Relaxed surfaces of YVB4 (P6/mmm)

Miller indices refer to the conventional cell with roughly a = 3.1 Å, c = 7.1 Å. A slab's termination, or an adsorbate's site, needn't be the most stable one. Unless it was free, the lattice is the bulk crystal's, which may come from another functional.

A (0001) slab (16 B, 4 V and 4 Y atoms), relaxed in r2SCAN:
24
Lattice="3.0859 0 0 0 5.345 0 0 0 29.3468" pbc="T T F"
Y 0 0 7.794
B 1.543 0.929 9.616
B 1.543 4.416 9.616
B 0 1.797 9.667
B 0 3.548 9.667
V 0 0 11.145
V 1.543 2.672 11.178
B 1.543 0.892 12.655
B 0 1.78 12.661
B 0 3.565 12.661
B 1.543 4.453 12.655
Y 0 0 14.674
Y 1.543 2.672 14.673
B 1.543 0.893 16.686
B 0 1.781 16.692
B 0 3.564 16.692
B 1.543 4.452 16.686
V 0 0 18.169
V 1.543 2.672 18.201
B 1.543 0.875 19.68
B 0 1.744 19.731
B 0 3.601 19.731
B 1.543 4.47 19.68
Y 1.543 2.672 21.553

A (0001) slab (8 B, 2 V and 2 Y atoms), relaxed in r2SCAN with the first 4 atoms held:
12
Lattice="3.0859 0 0 -1.543 2.6725 0 0 0 27.339" pbc="T T F"
Y 0 0 12.666
B 1.543 0.891 14.673
B 0 1.782 14.673
V 0 0 16.177
B 1.543 0.891 7.691
B 0 1.782 7.691
V 0 0 9.138
B 1.543 0.891 10.648
B 0 1.782 10.648
B 1.543 0.891 17.672
B 0 1.782 17.672
Y 0 0 19.569

A (10-12) slab (20 B, 5 V and 5 Y atoms), relaxed in r2SCAN:
30
Lattice="3.0859 0 0 0 8.8259 0 0 0 24.8209" pbc="T T F"
B 1.543 3.37 7.801
Y 0 5.683 7.938
B 0 8.44 8.145
B 0 2.896 8.259
V 1.543 1.164 8.377
B 1.543 7.792 8.581
B 0 1.828 9.839
B 1.543 6.655 9.999
Y 1.543 4.012 10.272
V 0 8.362 10.348
B 1.543 1.288 10.54
B 0 6.123 10.711
B 1.543 0.206 11.957
B 0 5.047 12.162
Y 0 2.352 12.41
V 1.543 6.765 12.41
B 0 8.484 12.659
B 1.543 4.499 12.864
B 0 7.407 14.11
B 1.543 3.416 14.281
Y 1.543 0.692 14.549
V 0 5.168 14.473
B 1.543 6.875 14.822
B 0 2.877 14.982
B 1.543 5.738 16.24
V 1.543 3.54 16.444
B 0 1.808 16.562
B 0 5.09 16.676
Y 0 7.847 16.883
B 1.543 1.334 17.02

A (10-13) slab (48 B, 12 V and 12 Y atoms), relaxed in r2SCAN:
72
Lattice="6.1718 0 0 1.543 10.6587 0 0 0 25.866" pbc="T T F"
Y 6.172 0.463 7.554
B 3.087 2.791 8.273
B 6.172 2.815 8.277
B 1.561 2.086 8.643
B 4.611 2.084 8.643
B 1.542 6.498 8.626
B 4.631 6.485 8.621
V 1.561 4.25 8.758
V 4.613 4.251 8.757
B 6.173 5.945 8.977
B 3.085 5.952 8.988
Y 3.088 8.693 9.236
Y 6.168 8.696 9.229
B 1.567 0.688 9.693
B 4.606 0.687 9.695
B 6.172 0.007 10.234
B 3.086 0.015 10.284
B 3.085 4.62 10.33
B 6.173 4.625 10.323
V 3.086 2.279 10.422
V 6.172 2.278 10.394
B 1.541 3.962 10.911
B 4.631 3.964 10.909
Y 1.543 6.681 11.163
Y 4.629 6.681 11.166
B 1.544 9.319 11.414
B 4.628 9.327 11.432
B 3.087 8.66 12.022
B 6.171 8.66 12.024
V 1.548 0.291 12.069
V 4.623 0.294 12.067
B 1.542 2.617 12.08
B 4.63 2.619 12.08
B 6.172 1.933 12.649
B 3.086 1.94 12.656
Y 3.086 4.629 12.937
Y 6.172 4.627 12.929
B 3.086 7.323 13.217
B 6.172 7.316 13.21
B 3.087 0.596 13.842
B 6.171 0.596 13.844
B 1.544 6.639 13.786
B 4.628 6.637 13.786
V 1.538 8.965 13.797
V 4.634 8.962 13.799
B 6.172 10.588 14.434
B 3.085 10.595 14.452
Y 1.543 2.575 14.703
Y 4.629 2.575 14.7
B 1.545 5.294 14.955
B 4.627 5.292 14.957
V 6.172 6.977 15.444
B 3.085 4.631 15.543
B 6.172 4.636 15.536
V 3.086 6.978 15.472
B 3.086 9.249 15.632
B 6.172 9.241 15.582
B 1.519 8.568 16.173
B 4.652 8.569 16.171
Y 3.09 0.56 16.637
Y 6.17 0.563 16.63
B 3.085 3.311 16.889
B 6.172 3.304 16.878
V 1.525 5.006 17.108
V 4.645 5.005 17.109
B 1.544 2.758 17.24
B 4.627 2.771 17.245
B 1.525 7.17 17.223
B 4.647 7.172 17.223
B 3.085 6.441 17.589
B 6.171 6.465 17.593
Y 3.086 8.793 18.312

A (11-22) slab (32 B, 8 V and 8 Y atoms), relaxed in r2SCAN:
48
Lattice="5.345 0 0 0 7.6715 0 0 0 26.3982" pbc="T T F"
Y 2.672 0.149 7.863
B 1.837 2.558 7.966
B 3.508 2.558 7.966
V 0 3.216 8.576
B 1.809 4.264 8.795
B 3.536 4.264 8.795
B 0.891 1.353 9.082
B 4.454 1.353 9.082
Y 0 6.458 9.401
V 2.672 2.568 9.991
B 1.781 0.581 10.396
B 3.564 0.581 10.396
B 0.885 3.991 10.375
B 4.46 3.991 10.375
Y 2.672 5.809 10.917
V 0 1.975 11.16
B 1.772 3.378 11.788
B 3.573 3.378 11.788
B 0.892 7.626 11.797
B 4.453 7.626 11.797
V 2.672 1.347 12.535
Y 0 5.202 12.467
B 0.89 2.75 13.185
B 4.455 2.75 13.185
B 1.783 7.007 13.213
B 3.562 7.007 13.213
V 0 0.739 13.864
Y 2.672 4.555 13.931
B 1.781 2.131 14.601
B 3.564 2.131 14.601
B 0.901 6.379 14.611
B 4.444 6.379 14.611
V 2.672 0.11 15.239
Y 0 3.948 15.481
B 0.892 1.505 16.002
B 4.453 1.505 16.002
B 1.788 5.766 16.023
B 3.557 5.766 16.023
V 0 7.189 16.407
Y 2.672 3.299 16.997
B 1.781 0.732 17.316
B 3.564 0.732 17.316
B 0.864 5.493 17.604
B 4.481 5.493 17.604
V 2.672 6.541 17.822
B 0.835 7.199 18.432
B 4.51 7.199 18.432
Y 0 1.937 18.535
